Relaxed structures: R3m MoS2(0001) on R3m GeTe(11-20)

11 cells of MoS2(0001) on 4 of GeTe(11-20), with [41-50] along [1-10-1]; the film is strained by +5.0% and +2.7% in the plane and −1.7% along its normal. The learned potential PET-MAD placed the film on the substrate, for up to three pairs of terminations. DFT then relaxed up to 6 Å on each side of the interface, with the rest of the substrate held and the rest of the film rigid, and the same atoms of each slab alone.

The interface (44 Ge, 44 Mo, 88 S and 44 Te atoms), relaxed in r2SCAN+rVV10:
220
Lattice="8.639 0 0 0.562 12.0039 0 0 0 60.48" pbc="T T F"
Te 4.105 2.761 7.549
Te 8.424 2.761 7.549
Te 4.386 8.762 7.549
Te 8.705 8.762 7.549
Ge 4.02 0.068 7.818
Ge 8.339 0.068 7.818
Ge 4.301 6.07 7.818
Ge 8.62 6.07 7.818
Ge 2.08 2.937 9.429
Ge 6.399 2.937 9.429
Ge 2.361 8.939 9.429
Ge 6.68 8.939 9.429
Te 2.084 5.783 9.623
Te 6.403 5.783 9.623
Te 2.365 11.785 9.623
Te 6.684 11.785 9.623
Te 4.142 2.795 11.816
Te 8.461 2.795 11.816
Te 4.423 8.796 11.816
Te 8.742 8.796 11.816
Ge 4.233 0.078 11.895
Ge 8.552 0.078 11.895
Ge 4.514 6.08 11.895
Ge 8.833 6.08 11.895
Ge 2.281 2.988 13.879
Ge 6.601 2.988 13.879
Te 2.133 5.795 13.879
Te 6.453 5.795 13.879
Ge 2.562 8.99 13.879
Ge 6.882 8.99 13.879
Te 2.414 11.797 13.879
Te 6.734 11.797 13.879
Te 4.152 2.794 15.968
Te 8.472 2.794 15.968
Ge 4.582 5.989 15.968
Ge 8.901 5.989 15.968
Te 4.433 8.796 15.968
Te 8.753 8.796 15.968
Ge 4.863 11.991 15.968
Ge 9.182 11.991 15.968
Ge 2.281 2.988 18.056
Ge 6.601 2.988 18.056
Te 2.133 5.795 18.056
Te 6.453 5.795 18.056
Ge 2.562 8.99 18.056
Ge 6.882 8.99 18.056
Te 2.414 11.797 18.056
Te 6.734 11.797 18.056
Te 4.152 2.794 20.144
Te 8.472 2.794 20.144
Ge 4.582 5.989 20.144
Ge 8.901 5.989 20.144
Te 4.433 8.796 20.144
Te 8.753 8.796 20.144
Ge 4.863 11.991 20.144
Ge 9.182 11.991 20.144
Ge 2.281 2.988 22.233
Ge 6.601 2.988 22.233
Te 2.133 5.795 22.233
Te 6.453 5.795 22.233
Ge 2.562 8.99 22.233
Ge 6.882 8.99 22.233
Te 2.414 11.797 22.233
Te 6.734 11.797 22.233
Ge 4.223 0.082 24.224
Ge 8.543 0.084 24.227
Ge 4.51 6.084 24.232
Ge 8.818 6.077 24.227
Te 4.124 2.792 24.311
Te 8.457 2.795 24.302
Te 4.404 8.793 24.306
Te 8.713 8.79 24.31
Te 2.05 5.812 26.495
Te 6.377 5.814 26.507
Ge 2.324 8.966 26.537
Te 2.336 11.814 26.462
Te 6.694 11.813 26.462
Ge 2.074 2.96 26.573
Ge 6.404 2.961 26.556
Ge 6.681 8.968 26.554
Ge 4.023 0.12 28.282
Ge 8.338 0.136 28.323
Ge 4.265 6.153 28.344
Ge 8.607 6.157 28.34
Te 4.134 2.773 28.407
Te 4.303 8.81 28.419
Te 8.685 8.817 28.433
Te 8.399 2.787 28.453
S 0.832 0.952 31.684
S 6.366 2.045 31.68
S 3.266 3.147 31.716
S 0.202 4.244 31.705
S 5.742 5.322 31.686
S 2.648 6.41 31.689
S 8.198 7.479 31.715
S 5.134 8.581 31.721
S 2.024 9.681 31.679
S 7.567 10.771 31.676
S 4.482 11.866 31.688
Mo 7.608 0.587 33.197
Mo 4.516 1.684 33.208
Mo 1.423 2.771 33.22
Mo 6.978 3.86 33.203
Mo 3.887 4.956 33.215
Mo 0.801 6.045 33.233
Mo 6.35 7.128 33.234
Mo 3.261 8.229 33.207
Mo 8.807 9.316 33.201
Mo 5.721 10.409 33.212
Mo 2.623 11.498 33.204
S 0.821 0.945 34.721
S 6.375 2.041 34.717
S 3.282 3.136 34.735
S 8.825 4.222 34.737
S 5.743 5.305 34.731
S 2.663 6.417 34.733
S 8.207 7.508 34.742
S 5.111 8.597 34.738
S 2.021 9.684 34.719
S 7.576 10.777 34.718
S 4.478 11.867 34.721
S 5.8 0.234 37.752
S 2.709 1.325 37.752
S 8.258 2.416 37.752
S 5.167 3.507 37.752
S 2.077 4.599 37.752
S 7.626 5.69 37.752
S 4.535 6.781 37.752
S 1.445 7.872 37.752
S 6.994 8.964 37.752
S 3.903 10.055 37.752
S 0.813 11.146 37.752
Mo 0.852 0.959 39.273
Mo 6.401 2.051 39.273
Mo 3.311 3.142 39.273
Mo 0.22 4.233 39.273
Mo 5.769 5.324 39.273
Mo 2.678 6.416 39.273
Mo 8.227 7.507 39.273
Mo 5.137 8.598 39.273
Mo 2.046 9.69 39.273
Mo 7.595 10.781 39.273
Mo 4.505 11.872 39.273
S 5.798 0.234 40.795
S 2.707 1.326 40.795
S 8.256 2.417 40.795
S 5.165 3.508 40.795
S 2.075 4.599 40.795
S 7.624 5.691 40.795
S 4.533 6.782 40.795
S 1.443 7.873 40.795
S 6.992 8.964 40.795
S 3.901 10.056 40.795
S 0.811 11.147 40.795
S 7.649 0.598 43.851
S 4.559 1.689 43.851
S 1.468 2.78 43.851
S 7.017 3.871 43.851
S 3.927 4.963 43.851
S 0.836 6.054 43.851
S 6.385 7.145 43.851
S 3.295 8.236 43.851
S 8.843 9.328 43.851
S 5.753 10.419 43.851
S 2.662 11.51 43.851
Mo 5.792 0.232 45.373
Mo 2.702 1.323 45.373
Mo 8.25 2.414 45.373
Mo 5.16 3.506 45.373
Mo 2.07 4.597 45.373
Mo 7.618 5.688 45.373
Mo 4.528 6.779 45.373
Mo 1.438 7.871 45.373
Mo 6.986 8.962 45.373
Mo 3.896 10.053 45.373
Mo 0.805 11.145 45.373
S 7.647 0.598 46.894
S 4.557 1.689 46.894
S 1.466 2.781 46.894
S 7.015 3.872 46.894
S 3.925 4.963 46.894
S 0.834 6.054 46.894
S 6.383 7.146 46.894
S 3.293 8.237 46.894
S 8.841 9.328 46.894
S 5.751 10.419 46.894
S 2.661 11.511 46.894
S 0.872 0.963 49.913
S 6.421 2.054 49.913
S 3.33 3.145 49.913
S 0.24 4.237 49.913
S 5.789 5.328 49.913
S 2.698 6.419 49.913
S 8.247 7.51 49.913
S 5.157 8.602 49.913
S 2.066 9.693 49.913
S 7.615 10.784 49.913
S 4.524 11.875 49.913
Mo 7.655 0.599 51.434
Mo 4.565 1.691 51.434
Mo 1.474 2.782 51.434
Mo 7.023 3.873 51.434
Mo 3.933 4.964 51.434
Mo 0.842 6.056 51.434
Mo 6.391 7.147 51.434
Mo 3.3 8.238 51.434
Mo 8.849 9.329 51.434
Mo 5.759 10.421 51.434
Mo 2.668 11.512 51.434
S 0.872 0.965 52.955
S 6.42 2.056 52.955
S 3.33 3.147 52.955
S 0.24 4.239 52.955
S 5.788 5.33 52.955
S 2.698 6.421 52.955
S 8.246 7.513 52.955
S 5.156 8.604 52.955
S 2.066 9.695 52.955
S 7.614 10.786 52.955
S 4.524 11.878 52.955

The strained slab of R3m MoS2(0001) alone (44 Mo and 88 S atoms), relaxed in r2SCAN+rVV10:
132
Lattice="8.639 0 0 0.562 12.0039 0 0 0 34.56" pbc="T T F"
S 0.817 0.947 6.648
S 6.365 2.038 6.648
S 3.275 3.13 6.648
S 8.824 4.221 6.648
S 5.733 5.312 6.648
S 2.643 6.403 6.648
S 8.192 7.495 6.648
S 5.101 8.586 6.648
S 2.011 9.677 6.648
S 7.56 10.768 6.648
S 4.469 11.86 6.648
Mo 7.601 0.582 8.166
Mo 4.511 1.673 8.166
Mo 1.42 2.764 8.166
Mo 6.969 3.856 8.166
Mo 3.878 4.947 8.166
Mo 0.788 6.038 8.166
Mo 6.337 7.13 8.166
Mo 3.246 8.221 8.166
Mo 8.795 9.312 8.166
Mo 5.705 10.403 8.166
Mo 2.614 11.494 8.166
S 0.817 0.947 9.682
S 6.366 2.038 9.682
S 3.275 3.13 9.682
S 8.824 4.221 9.682
S 5.734 5.312 9.682
S 2.643 6.404 9.682
S 8.192 7.495 9.682
S 5.101 8.586 9.682
S 2.011 9.677 9.682
S 7.56 10.769 9.682
S 4.469 11.86 9.682
S 5.778 0.226 12.708
S 2.687 1.318 12.708
S 8.236 2.409 12.708
S 5.145 3.5 12.708
S 2.055 4.591 12.708
S 7.604 5.683 12.708
S 4.513 6.774 12.708
S 1.423 7.865 12.708
S 6.972 8.957 12.708
S 3.881 10.048 12.708
S 0.791 11.139 12.708
Mo 0.83 0.952 14.23
Mo 6.379 2.043 14.23
Mo 3.288 3.135 14.23
Mo 0.198 4.226 14.23
Mo 5.747 5.317 14.23
Mo 2.656 6.408 14.23
Mo 8.205 7.5 14.23
Mo 5.115 8.591 14.23
Mo 2.024 9.682 14.23
Mo 7.573 10.774 14.23
Mo 4.483 11.865 14.23
S 5.776 0.227 15.751
S 2.685 1.318 15.751
S 8.234 2.409 15.751
S 5.144 3.501 15.751
S 2.053 4.592 15.751
S 7.602 5.683 15.751
S 4.511 6.775 15.751
S 1.421 7.866 15.751
S 6.97 8.957 15.751
S 3.879 10.048 15.751
S 0.789 11.14 15.751
S 7.627 0.59 18.808
S 4.537 1.681 18.808
S 1.446 2.773 18.808
S 6.995 3.864 18.808
S 3.905 4.955 18.808
S 0.814 6.046 18.808
S 6.363 7.138 18.808
S 3.272 8.229 18.808
S 8.821 9.32 18.808
S 5.731 10.412 18.808
S 2.64 11.503 18.808
Mo 5.77 0.225 20.329
Mo 2.68 1.316 20.329
Mo 8.228 2.407 20.329
Mo 5.138 3.498 20.329
Mo 2.048 4.59 20.329
Mo 7.596 5.681 20.329
Mo 4.506 6.772 20.329
Mo 1.416 7.864 20.329
Mo 6.964 8.955 20.329
Mo 3.874 10.046 20.329
Mo 0.783 11.137 20.329
S 7.625 0.591 21.851
S 4.535 1.682 21.851
S 1.444 2.773 21.851
S 6.993 3.865 21.851
S 3.903 4.956 21.851
S 0.812 6.047 21.851
S 6.361 7.138 21.851
S 3.271 8.23 21.851
S 8.819 9.321 21.851
S 5.729 10.412 21.851
S 2.639 11.503 21.851
S 0.85 0.956 24.87
S 6.399 2.047 24.87
S 3.309 3.138 24.87
S 0.218 4.229 24.87
S 5.767 5.321 24.87
S 2.676 6.412 24.87
S 8.225 7.503 24.87
S 5.135 8.594 24.87
S 2.044 9.686 24.87
S 7.593 10.777 24.87
S 4.503 11.868 24.87
Mo 7.633 0.592 26.391
Mo 4.543 1.683 26.391
Mo 1.452 2.775 26.391
Mo 7.001 3.866 26.391
Mo 3.911 4.957 26.391
Mo 0.82 6.048 26.391
Mo 6.369 7.14 26.391
Mo 3.279 8.231 26.391
Mo 8.827 9.322 26.391
Mo 5.737 10.413 26.391
Mo 2.646 11.505 26.391
S 0.85 0.958 27.912
S 6.398 2.049 27.912
S 3.308 3.14 27.912
S 0.218 4.231 27.912
S 5.766 5.323 27.912
S 2.676 6.414 27.912
S 8.225 7.505 27.912
S 5.134 8.597 27.912
S 2.044 9.688 27.912
S 7.592 10.779 27.912
S 4.502 11.87 27.912
